Relaxed structures from a DFT study of the reaction N2H4* + Cl* → NH2NH* + HCl* on Mo(110) precovered with 8.9 Cl per nm²

They can include metastable forms and reference structures, such as a clean host or a free molecule. Learned potentials proposed many of the starting structures, and made any amorphous part.

A slab (Cl10Mo64), relaxed in rev-vdW-DF2 with the first 32 atoms held:
74
Lattice="10.9074 0 0 -3.6358 10.2836 0 0 0 25" pbc="T T F"
Mo 0 0 6
Mo 2.727 0 6
Mo 5.454 0 6
Mo 8.181 0 6
Mo -0.909 2.571 6
Mo 1.818 2.571 6
Mo 4.545 2.571 6
Mo 7.272 2.571 6
Mo -1.818 5.142 6
Mo 0.909 5.142 6
Mo 3.636 5.142 6
Mo 6.363 5.142 6
Mo -2.727 7.713 6
Mo 0 7.713 6
Mo 2.727 7.713 6
Mo 5.454 7.713 6
Mo 0.909 1.285 8.226
Mo 3.636 1.285 8.226
Mo 6.363 1.285 8.226
Mo 9.089 1.285 8.226
Mo 0 3.856 8.226
Mo 2.727 3.856 8.226
Mo 5.454 3.856 8.226
Mo 8.181 3.856 8.226
Mo -0.909 6.427 8.226
Mo 1.818 6.427 8.226
Mo 4.545 6.427 8.226
Mo 7.272 6.427 8.226
Mo -1.818 8.998 8.226
Mo 0.909 8.998 8.226
Mo 3.636 8.998 8.226
Mo 6.363 8.998 8.226
Mo 0.003 -0.001 10.354
Mo 2.724 0.025 10.444
Mo -0.9 2.554 10.449
Mo 1.821 2.58 10.439
Mo 3.638 5.141 10.355
Mo 6.359 5.166 10.444
Mo 2.736 7.696 10.448
Mo 5.457 7.722 10.438
Mo 5.442 0.008 10.511
Mo 8.179 0.003 10.519
Mo 4.534 2.58 10.462
Mo 7.281 2.562 10.514
Mo 0.906 5.145 10.52
Mo 9.078 5.15 10.511
Mo 0.01 7.704 10.514
Mo 8.169 7.722 10.462
Mo 0.744 1.177 12.544
Mo 2.834 4.009 12.536
Mo 4.38 6.32 12.543
Mo 6.471 9.15 12.535
Mo 6.3 1.306 12.642
Mo 8.283 3.768 12.638
Mo 5.49 3.896 12.612
Mo -0.971 6.448 12.641
Mo 1.009 8.911 12.637
Mo -1.782 9.038 12.612
Mo 3.519 1.323 12.732
Mo -0.011 3.838 12.702
Mo 7.155 6.466 12.734
Mo 3.625 8.98 12.7
Mo 8.966 1.353 12.834
Mo 1.697 6.496 12.834
Cl 1.745 2.628 14.333
Cl 5.394 7.761 14.334
Cl 7.384 0.313 14.645
Cl 10.484 0.399 14.63
Cl 4.997 2.313 14.566
Cl 7.101 4.67 14.588
Cl 0.116 5.461 14.644
Cl 3.215 5.542 14.631
Cl -2.272 7.455 14.566
Cl -0.17 9.812 14.589
